Relaxed crystal structures

PaN (Fm-3m), relaxed in PBEsol:
{"group": "Fm-3m", "cell": {"a": 4.905}, "sites": [["Pa", "4a", 0, 0, 0], ["N", "4b", 0.5, 0.5, 0.5]]}

HoAs (Fm-3m), relaxed in r2SCAN:
{"group": "Fm-3m", "cell": {"a": 5.774}, "sites": [["Ho", "4a", 0, 0, 0], ["As", "4b", 0.5, 0.5, 0.5]]}
